Relaxed structures: Ni13In9 with Zn on 4 of 13 Ni sites

The cell and atoms relaxed within their starting symmetry. The learned potential PET-MAD chose the sites of any additives.

The crystal (In9Ni9Zn4), relaxed in r2SCAN:
{"group": "Cm", "cell": {"a": 10.5, "b": 8.586, "c": 9.132, "beta": 124.55}, "sites": [["In", "2a", 0.0296, 0.5, 0.3555], ["In", "2a", 0.0459, 0, 0.3493], ["In", "2a", 0.4719, 0, 0.6338], ["In", "2a", 0.4791, 0.5, 0.6627], ["In", "2a", 0.4984, 0, 0.0057], ["In", "4b", 0.238, 0.2173, 0.1841], ["In", "4b", 0.2501, 0.2636, 0.8171], ["Ni", "2a", 0.2387, 0, 0.9824], ["Ni", "2a", 0.2508, 0, 0.6795], ["Ni", "2a", 0.2701, 0.5, 0.3246], ["Ni", "4b", 0.0078, 0.2535, 0.8346], ["Ni", "4b", 0.4759, 0.2529, 0.1584], ["Ni", "4b", 0.4994, 0.26, 0.494], ["Zn", "2a", 0.2696, 0.5, 0.0336], ["Zn", "2a", 0.4964, 0.5, 0.9888], ["Zn", "4b", 0.2536, 0.2561, 0.5039]]}
